Relaxed structures from a DFT study of these cases:
- HfCl4 adsorbed on a full inhibitor layer of 2,2,6,6-tetramethyl-3,5-heptanedione (enol) (bound by Hthd → C11H19O2* + ½ H2; 1.9 per nm²) on bare Ru(0001)
- the reaction HfCl4 → HfCl3* + Cl* at a full inhibitor layer of 2,2,6,6-tetramethyl-3,5-heptanedione (enol) (bound by Hthd → C11H19O2* + ½ H2; 1.9 per nm²) on bare Ru(0001)
- HfCl4 adsorbed on a full inhibitor layer of 2,2,6,6-tetramethyl-3,5-heptanedione (enol) (bound by Hthd → C11H19O2* + ½ H2; 1.9 per nm²), less one molecule per cell, on bare Ru(0001)
- the reaction HfCl4 → HfCl3* + Cl* at a full inhibitor layer of 2,2,6,6-tetramethyl-3,5-heptanedione (enol) (bound by Hthd → C11H19O2* + ½ H2; 1.9 per nm²), less one molecule per cell, on bare Ru(0001)

They can include metastable forms and reference structures, such as a clean host or a free molecule. Learned potentials proposed many of the starting structures, and made any amorphous part.

A slab (C22Cl4H38HfO4Ru100), relaxed in r2SCAN+rVV10 with the first 50 atoms held:
169
Lattice="13.485 0 0 -6.7425 11.6784 0 0 0 25" pbc="T T F"
Ru 0 1.557 6
Ru 2.697 1.557 6
Ru 5.394 1.557 6
Ru 8.091 1.557 6
Ru 10.788 1.557 6
Ru -1.349 3.893 6
Ru 1.348 3.893 6
Ru 4.045 3.893 6
Ru 6.742 3.893 6
Ru 9.439 3.893 6
Ru -2.697 6.229 6
Ru 0 6.229 6
Ru 2.697 6.229 6
Ru 5.394 6.229 6
Ru 8.091 6.229 6
Ru -4.046 8.564 6
Ru -1.349 8.564 6
Ru 1.348 8.564 6
Ru 4.045 8.564 6
Ru 6.742 8.564 6
Ru -5.394 10.9 6
Ru -2.697 10.9 6
Ru 0 10.9 6
Ru 2.697 10.9 6
Ru 5.394 10.9 6
Ru 1.348 0.779 8.126
Ru 4.045 0.779 8.126
Ru 6.742 0.779 8.126
Ru 9.439 0.779 8.126
Ru 12.136 0.779 8.126
Ru 0 3.114 8.126
Ru 2.697 3.114 8.126
Ru 5.394 3.114 8.126
Ru 8.091 3.114 8.126
Ru 10.788 3.114 8.126
Ru -1.349 5.45 8.126
Ru 1.348 5.45 8.126
Ru 4.045 5.45 8.126
Ru 6.742 5.45 8.126
Ru 9.439 5.45 8.126
Ru -2.697 7.786 8.126
Ru 0 7.786 8.126
Ru 2.697 7.786 8.126
Ru 5.394 7.786 8.126
Ru 8.091 7.786 8.126
Ru -4.046 10.121 8.126
Ru -1.349 10.121 8.126
Ru 1.348 10.121 8.126
Ru 4.045 10.121 8.126
Ru 6.742 10.121 8.126
Ru 1.34 3.902 10.228
Ru 6.739 3.887 10.246
Ru 9.438 3.895 10.25
Ru 2.697 6.237 10.213
Ru 5.396 6.229 10.245
Ru 6.743 8.564 10.246
Ru -0.008 1.553 10.252
Ru 2.707 1.551 10.258
Ru 5.391 1.554 10.252
Ru 8.093 1.556 10.251
Ru 10.788 1.555 10.26
Ru -1.347 3.906 10.27
Ru 4.047 3.892 10.252
Ru -2.694 6.237 10.252
Ru -0.005 6.228 10.276
Ru 8.092 6.224 10.25
Ru -4.037 8.564 10.251
Ru -1.348 8.559 10.267
Ru 1.353 8.559 10.252
Ru 4.054 8.57 10.259
Ru -5.392 10.893 10.267
Ru -2.694 10.907 10.269
Ru -0.001 10.898 10.255
Ru 2.699 10.9 10.261
Ru 5.388 10.892 10.262
Ru 1.359 0.797 12.289
Ru 6.77 0.784 12.321
Ru 9.42 0.793 12.28
Ru 12.142 0.764 12.31
Ru 0.014 3.122 12.308
Ru 2.687 3.135 12.308
Ru 8.11 3.133 12.284
Ru 10.761 3.104 12.287
Ru 5.379 3.158 12.281
Ru 4.04 5.447 12.293
Ru 6.734 5.439 12.286
Ru 1.416 5.45 12.316
Ru 9.395 5.461 12.291
Ru 5.397 7.732 12.282
Ru -2.733 7.779 12.292
Ru 2.716 7.761 12.291
Ru 8.106 7.753 12.275
Ru -4.06 10.107 12.286
Ru -1.354 10.14 12.318
Ru 1.381 10.124 12.279
Ru 6.746 10.085 12.332
Ru 4.052 0.79 12.383
Ru -1.415 5.428 12.394
Ru 0.023 7.834 12.373
Ru 4.032 10.115 12.389
Cl 1.283 2.311 14.247
O 12.232 0.659 14.396
O 6.667 1.092 14.429
O 6.554 9.723 14.428
O -1.495 10.262 14.412
Hf 0.365 5.893 14.574
H 5.989 6.581 14.634
H -4.536 9.155 14.626
C 4.312 0.767 14.65
C 4.248 10.32 14.651
H 9.469 2.243 14.765
Cl 0.501 8.266 14.844
C 5.385 9.426 14.82
C 11.261 0.043 14.913
C 5.559 1.483 14.885
H 6.996 3.878 14.859
H 4.384 4.102 14.887
Cl -2.001 5.422 14.853
H 3.552 7.255 14.916
C -2.39 11.015 14.888
H 3.465 1.246 15.119
H 11.16 2.668 15.108
H -2.972 8.4 15.053
H 3.348 9.956 15.125
H 7.279 7.557 15.351
C -3.796 9.015 15.425
C 10.253 2.232 15.53
C 6.28 7.158 15.522
H -5.149 11.426 15.541
H 1.794 11.677 15.676
C 6.891 3.39 15.836
C 4.4 3.566 15.842
C 5.26 8.255 15.817
C 5.586 2.609 15.932
C 3.87 7.633 15.895
C -3.292 10.36 15.945
C 10.532 0.81 16.016
H 7.746 2.737 15.978
H 3.437 3.073 15.963
H -4.293 8.467 16.231
H 3.111 8.323 16.267
H 9.931 2.863 16.361
H 6.315 6.461 16.363
C -4.482 11.211 16.379
C 9.247 0.141 16.495
Cl 1.367 5.025 16.539
H 6.91 4.164 16.605
H 4.485 4.306 16.642
H 3.896 6.782 16.578
H 2.564 0.475 16.84
H 12.445 1.444 16.844
H -1.543 9.427 16.85
H 2.696 10.855 16.972
C -2.366 10.077 17.147
H -5.054 10.657 17.126
H 8.772 0.783 17.24
C 11.552 0.912 17.172
C 5.595 8.876 17.189
H 6.564 9.378 17.17
C 5.54 1.905 17.304
H 6.321 1.147 17.39
H 4.57 1.438 17.477
H 4.829 9.591 17.49
H 5.105 11.611 17.547
H -1.955 10.993 17.57
H 5.626 8.081 17.937
H -2.948 9.575 17.924
H 11.094 1.468 17.993
H 5.698 2.652 18.086

A slab (C22Cl4H38HfO4Ru100), relaxed in r2SCAN+rVV10 with the first 50 atoms held:
169
Lattice="13.485 0 0 -6.7425 11.6784 0 0 0 25" pbc="T T F"
Ru 0 1.557 6
Ru 2.697 1.557 6
Ru 5.394 1.557 6
Ru 8.091 1.557 6
Ru 10.788 1.557 6
Ru -1.349 3.893 6
Ru 1.348 3.893 6
Ru 4.045 3.893 6
Ru 6.742 3.893 6
Ru 9.439 3.893 6
Ru -2.697 6.229 6
Ru 0 6.229 6
Ru 2.697 6.229 6
Ru 5.394 6.229 6
Ru 8.091 6.229 6
Ru -4.046 8.564 6
Ru -1.349 8.564 6
Ru 1.348 8.564 6
Ru 4.045 8.564 6
Ru 6.742 8.564 6
Ru -5.394 10.9 6
Ru -2.697 10.9 6
Ru 0 10.9 6
Ru 2.697 10.9 6
Ru 5.394 10.9 6
Ru 1.348 0.779 8.126
Ru 4.045 0.779 8.126
Ru 6.742 0.779 8.126
Ru 9.439 0.779 8.126
Ru 12.136 0.779 8.126
Ru 0 3.114 8.126
Ru 2.697 3.114 8.126
Ru 5.394 3.114 8.126
Ru 8.091 3.114 8.126
Ru 10.788 3.114 8.126
Ru -1.349 5.45 8.126
Ru 1.348 5.45 8.126
Ru 4.045 5.45 8.126
Ru 6.742 5.45 8.126
Ru 9.439 5.45 8.126
Ru -2.697 7.786 8.126
Ru 0 7.786 8.126
Ru 2.697 7.786 8.126
Ru 5.394 7.786 8.126
Ru 8.091 7.786 8.126
Ru -4.046 10.121 8.126
Ru -1.349 10.121 8.126
Ru 1.348 10.121 8.126
Ru 4.045 10.121 8.126
Ru 6.742 10.121 8.126
Ru 1.341 3.902 10.228
Ru 6.739 3.888 10.244
Ru 9.44 3.896 10.247
Ru 2.696 6.236 10.213
Ru 5.395 6.229 10.244
Ru 8.093 6.226 10.249
Ru 1.352 8.562 10.25
Ru 6.741 8.565 10.249
Ru 2.705 1.549 10.259
Ru -0.008 1.551 10.252
Ru 5.393 1.559 10.255
Ru 8.09 1.557 10.252
Ru 10.79 1.556 10.258
Ru -1.347 3.908 10.264
Ru 4.045 3.891 10.254
Ru -2.695 6.238 10.256
Ru -0.006 6.229 10.278
Ru -4.037 8.566 10.251
Ru -1.348 8.556 10.263
Ru 4.056 8.566 10.256
Ru -5.392 10.892 10.268
Ru -2.693 10.911 10.266
Ru 0.001 10.899 10.255
Ru 2.701 10.898 10.263
Ru 5.389 10.892 10.266
Ru 1.353 0.795 12.293
Ru 6.76 0.781 12.33
Ru 9.417 0.801 12.276
Ru 12.125 0.774 12.314
Ru 0.013 3.117 12.302
Ru 2.684 3.132 12.313
Ru 8.117 3.134 12.28
Ru 10.756 3.108 12.281
Ru 5.374 3.165 12.284
Ru 1.418 5.447 12.316
Ru 4.038 5.447 12.294
Ru 6.739 5.443 12.279
Ru 9.393 5.464 12.29
Ru 5.388 7.734 12.284
Ru -2.733 7.78 12.293
Ru 2.716 7.76 12.289
Ru 8.113 7.765 12.278
Ru -4.056 10.106 12.282
Ru -1.361 10.129 12.311
Ru 1.379 10.121 12.28
Ru 6.748 10.096 12.34
Ru 4.06 0.799 12.384
Ru -1.416 5.428 12.396
Ru 0.02 7.834 12.374
Ru 4.035 10.113 12.388
Cl 1.249 2.28 14.257
O 11.979 0.803 14.407
O 6.632 0.928 14.438
O 6.56 9.926 14.44
O -1.611 10.136 14.4
C 4.259 0.659 14.639
H 6.227 4.272 14.636
Hf 0.39 5.931 14.573
H 6.002 6.661 14.57
C 4.205 10.348 14.63
C 5.507 1.393 14.807
Cl 0.569 8.312 14.832
C 5.401 9.526 14.786
Cl -1.921 5.25 14.868
H -4.619 9.207 14.898
C 11.146 0.067 14.984
H 8.962 1.738 15.006
H 7.523 3.136 15.035
H 3.6 7.338 14.976
C -2.414 10.921 14.958
H 3.423 1.161 15.101
H 3.847 3.716 15.06
H 7.337 7.678 15.145
H 3.342 9.903 15.103
H 10.472 2.647 15.234
H -3.107 8.329 15.236
C 6.614 3.601 15.412
C 6.367 7.263 15.414
C 9.759 1.977 15.716
C -3.852 9.011 15.655
C 5.55 2.575 15.798
C 5.353 8.343 15.775
C 3.984 7.694 15.94
H -5.029 11.498 15.916
C 4.229 3.306 16
C -3.208 10.318 16.122
H 1.856 11.212 16.139
C 10.443 0.694 16.19
H 6.875 4.213 16.279
H 6.499 6.585 16.261
H 3.451 2.685 16.445
H 3.241 8.355 16.389
Cl 1.459 5.101 16.517
H -4.334 8.516 16.502
H 9.315 2.497 16.569
H 4.076 6.822 16.591
H 12.259 1.758 16.74
H 4.394 4.146 16.679
C -4.287 11.244 16.677
H -1.438 9.27 16.832
C 2.656 11.467 16.84
H 6.898 1.365 17.027
H 6.768 9.431 17.033
H 2.871 0.489 17.086
C 5.961 1.913 17.131
C 5.782 8.972 17.119
C 11.551 1.065 17.194
C -2.172 9.981 17.212
H 3.086 10.544 17.232
H 12.1 0.187 17.539
H 5.186 1.231 17.482
H 5.069 9.727 17.451
H -4.804 10.734 17.492
H -1.644 10.867 17.565
H 8.948 0.32 17.681
H 6.088 2.692 17.886
H 5.821 8.188 17.878
H 11.095 1.546 18.062
H -2.691 9.531 18.062
